Relaxed structures from a DFT study of NH2 adsorbed on bare Rh(111)

They can include metastable forms and reference structures, such as a clean host or a free molecule. Learned potentials proposed many of the starting structures, and made any amorphous part.

A slab (H2NRh64), relaxed in r2SCAN+rVV10 with the first 32 atoms held:
67
Lattice="10.7142 0 0 -5.3571 9.2788 0 0 0 23" pbc="T T F"
Rh 0 1.546 5
Rh 2.679 1.546 5
Rh 5.357 1.546 5
Rh 8.036 1.546 5
Rh -1.339 3.866 5
Rh 1.339 3.866 5
Rh 4.018 3.866 5
Rh 6.696 3.866 5
Rh -2.679 6.186 5
Rh 0 6.186 5
Rh 2.679 6.186 5
Rh 5.357 6.186 5
Rh -4.018 8.506 5
Rh -1.339 8.506 5
Rh 1.339 8.506 5
Rh 4.018 8.506 5
Rh 1.339 0.773 7.187
Rh 4.018 0.773 7.187
Rh 6.696 0.773 7.187
Rh 9.375 0.773 7.187
Rh 0 3.093 7.187
Rh 2.679 3.093 7.187
Rh 5.357 3.093 7.187
Rh 8.036 3.093 7.187
Rh -1.339 5.413 7.187
Rh 1.339 5.413 7.187
Rh 4.018 5.413 7.187
Rh 6.696 5.413 7.187
Rh -2.679 7.732 7.187
Rh 0 7.732 7.187
Rh 2.679 7.732 7.187
Rh 5.357 7.732 7.187
Rh 0.006 0.008 9.333
Rh 2.681 0.005 9.346
Rh 5.356 0 9.338
Rh 8.031 0.001 9.335
Rh -1.339 2.323 9.332
Rh 4.012 2.326 9.337
Rh 6.691 2.321 9.334
Rh -2.679 4.642 9.329
Rh 0.001 4.646 9.339
Rh 2.668 4.639 9.338
Rh 5.351 4.643 9.337
Rh -4.01 6.966 9.333
Rh 1.33 6.956 9.344
Rh 4.012 6.961 9.328
Rh 1.338 2.341 9.363
Rh -1.327 6.953 9.363
Rh -0.01 1.542 11.488
Rh 5.346 1.549 11.492
Rh 8.024 1.54 11.49
Rh 2.669 1.564 11.496
Rh -1.406 3.841 11.469
Rh 4.025 3.87 11.495
Rh 6.679 3.869 11.486
Rh -2.698 6.19 11.491
Rh 2.726 6.218 11.458
Rh 5.359 6.197 11.486
Rh -4.019 8.512 11.493
Rh -1.333 8.501 11.496
Rh 1.337 8.522 11.493
Rh 4.022 8.516 11.487
Rh 1.318 3.873 11.601
Rh -0.012 6.175 11.605
N 0.7 5.051 13.163
H 1.422 5.468 13.743
H -0.008 4.638 13.763

A slab (H2NRh64), relaxed in rev-vdW-DF2 with the first 32 atoms held:
67
Lattice="10.7806 0 0 -5.3903 9.3363 0 0 0 23.1426" pbc="T T F"
Rh 0 1.556 5.031
Rh 2.696 1.556 5.031
Rh 5.39 1.556 5.031
Rh 8.086 1.556 5.031
Rh -1.347 3.89 5.031
Rh 1.347 3.89 5.031
Rh 4.043 3.89 5.031
Rh 6.737 3.89 5.031
Rh -2.696 6.224 5.031
Rh 0 6.224 5.031
Rh 2.696 6.224 5.031
Rh 5.39 6.224 5.031
Rh -4.043 8.559 5.031
Rh -1.347 8.559 5.031
Rh 1.347 8.559 5.031
Rh 4.043 8.559 5.031
Rh 1.347 0.778 7.232
Rh 4.043 0.778 7.232
Rh 6.737 0.778 7.232
Rh 9.433 0.778 7.232
Rh 0 3.112 7.232
Rh 2.696 3.112 7.232
Rh 5.39 3.112 7.232
Rh 8.086 3.112 7.232
Rh -1.347 5.447 7.232
Rh 1.347 5.447 7.232
Rh 4.043 5.447 7.232
Rh 6.738 5.447 7.232
Rh -2.696 7.78 7.232
Rh 0 7.78 7.232
Rh 2.696 7.78 7.232
Rh 5.39 7.78 7.232
Rh 5.386 0.001 9.39
Rh 8.083 0 9.392
Rh 1.342 2.337 9.387
Rh 4.035 2.338 9.398
Rh 6.733 2.339 9.396
Rh 9.429 2.338 9.396
Rh -2.697 4.67 9.399
Rh -0.003 4.678 9.406
Rh 2.689 4.679 9.402
Rh 5.381 4.671 9.398
Rh -1.337 6.996 9.424
Rh 1.342 7 9.401
Rh 4.023 6.995 9.423
Rh 6.733 6.998 9.407
Rh -2.699 9.328 9.394
Rh 5.386 9.328 9.394
Rh 1.343 3.833 11.531
Rh 1.336 8.629 11.54
Rh -0.008 1.548 11.56
Rh 2.686 1.549 11.56
Rh 5.379 1.57 11.561
Rh 8.085 1.569 11.564
Rh -1.363 3.884 11.567
Rh 4.042 3.883 11.57
Rh 6.73 3.899 11.567
Rh -2.689 6.221 11.57
Rh 5.369 6.224 11.57
Rh -4.049 8.556 11.567
Rh -1.362 8.574 11.565
Rh 4.041 8.569 11.562
Rh 0.003 6.24 11.675
Rh 2.676 6.239 11.673
N 1.34 6.197 13.242
H 1.337 5.358 13.83
H 1.342 7.029 13.842

A slab (H2NRh64), relaxed in vdW-DF2 with the first 32 atoms held:
67
Lattice="11.1738 0 0 -5.5869 9.6768 0 0 0 23.9867" pbc="T T F"
Rh 0 1.612 5.214
Rh 2.794 1.612 5.214
Rh 5.587 1.612 5.214
Rh 8.381 1.612 5.214
Rh -1.396 4.032 5.214
Rh 1.396 4.032 5.214
Rh 4.19 4.032 5.214
Rh 6.983 4.032 5.214
Rh -2.794 6.451 5.214
Rh 0 6.451 5.214
Rh 2.794 6.451 5.214
Rh 5.587 6.451 5.214
Rh -4.19 8.871 5.214
Rh -1.396 8.871 5.214
Rh 1.396 8.871 5.214
Rh 4.19 8.871 5.214
Rh 1.396 0.806 7.495
Rh 4.19 0.806 7.495
Rh 6.983 0.806 7.495
Rh 9.777 0.806 7.495
Rh 0 3.226 7.495
Rh 2.794 3.226 7.495
Rh 5.587 3.226 7.495
Rh 8.381 3.226 7.495
Rh -1.396 5.645 7.495
Rh 1.396 5.645 7.495
Rh 4.19 5.645 7.495
Rh 6.983 5.645 7.495
Rh -2.794 8.064 7.495
Rh 0 8.064 7.495
Rh 2.794 8.064 7.495
Rh 5.587 8.064 7.495
Rh 5.582 0 9.725
Rh -1.4 2.424 9.734
Rh 1.391 2.421 9.721
Rh 4.182 2.424 9.735
Rh 6.978 2.426 9.732
Rh -2.794 4.841 9.736
Rh 5.577 4.843 9.736
Rh -0.002 4.851 9.746
Rh 2.786 4.852 9.74
Rh 1.391 7.256 9.741
Rh 6.979 7.252 9.748
Rh -2.797 9.664 9.73
Rh 2.792 9.676 9.728
Rh 5.583 9.665 9.73
Rh -1.379 7.246 9.772
Rh 4.164 7.245 9.771
Rh 1.393 3.957 11.939
Rh 1.385 8.966 11.95
Rh -0.008 1.601 11.978
Rh 2.784 1.603 11.976
Rh 5.574 1.632 11.978
Rh 8.382 1.633 11.983
Rh -1.412 4.026 11.986
Rh 4.187 4.023 11.988
Rh 6.976 4.045 11.983
Rh -2.78 6.447 11.991
Rh 5.558 6.45 11.993
Rh -4.197 8.866 11.984
Rh -1.411 8.889 11.983
Rh 4.19 8.883 11.98
Rh 0 6.476 12.129
Rh 2.777 6.473 12.126
N 1.387 6.429 13.727
H 1.384 5.597 14.313
H 1.39 7.249 14.331

A slab (H2NRh64), relaxed in RPBE with the first 32 atoms held:
67
Lattice="10.8985 0 0 -5.4492 9.4384 0 0 0 23.3956" pbc="T T F"
Rh 0 1.573 5.086
Rh 2.725 1.573 5.086
Rh 5.449 1.573 5.086
Rh 8.174 1.573 5.086
Rh -1.362 3.933 5.086
Rh 1.362 3.933 5.086
Rh 4.087 3.933 5.086
Rh 6.811 3.933 5.086
Rh -2.725 6.292 5.086
Rh 0 6.292 5.086
Rh 2.725 6.292 5.086
Rh 5.449 6.292 5.086
Rh -4.087 8.652 5.086
Rh -1.362 8.652 5.086
Rh 1.362 8.652 5.086
Rh 4.087 8.652 5.086
Rh 1.362 0.786 7.311
Rh 4.087 0.786 7.311
Rh 6.811 0.786 7.311
Rh 9.536 0.786 7.311
Rh 0 3.146 7.311
Rh 2.725 3.146 7.311
Rh 5.449 3.146 7.311
Rh 8.174 3.146 7.311
Rh -1.362 5.506 7.311
Rh 1.362 5.506 7.311
Rh 4.087 5.506 7.311
Rh 6.811 5.506 7.311
Rh -2.725 7.865 7.311
Rh 0 7.865 7.311
Rh 2.725 7.865 7.311
Rh 5.449 7.865 7.311
Rh 5.444 0.001 9.488
Rh 8.171 -0.001 9.49
Rh 1.357 2.363 9.485
Rh 4.079 2.365 9.496
Rh 6.806 2.365 9.494
Rh 9.532 2.365 9.495
Rh -2.726 4.722 9.498
Rh -0.003 4.73 9.505
Rh 2.718 4.731 9.5
Rh 5.439 4.722 9.497
Rh -1.35 7.071 9.526
Rh 1.356 7.077 9.501
Rh 4.064 7.069 9.525
Rh 6.806 7.075 9.507
Rh -2.728 9.429 9.492
Rh 5.444 9.429 9.493
Rh 1.358 3.871 11.648
Rh -0.008 1.565 11.68
Rh 2.716 1.566 11.679
Rh 5.437 1.589 11.68
Rh 8.174 1.588 11.685
Rh -1.378 3.928 11.688
Rh 4.085 3.926 11.691
Rh 6.803 3.942 11.687
Rh -2.717 6.29 11.692
Rh 5.426 6.292 11.692
Rh -4.094 8.65 11.687
Rh -1.377 8.669 11.685
Rh 1.35 8.73 11.657
Rh 4.086 8.665 11.682
Rh 0.007 6.311 11.812
Rh 2.701 6.311 11.81
N 1.353 6.278 13.395
H 1.351 5.443 13.985
H 1.355 7.104 13.996
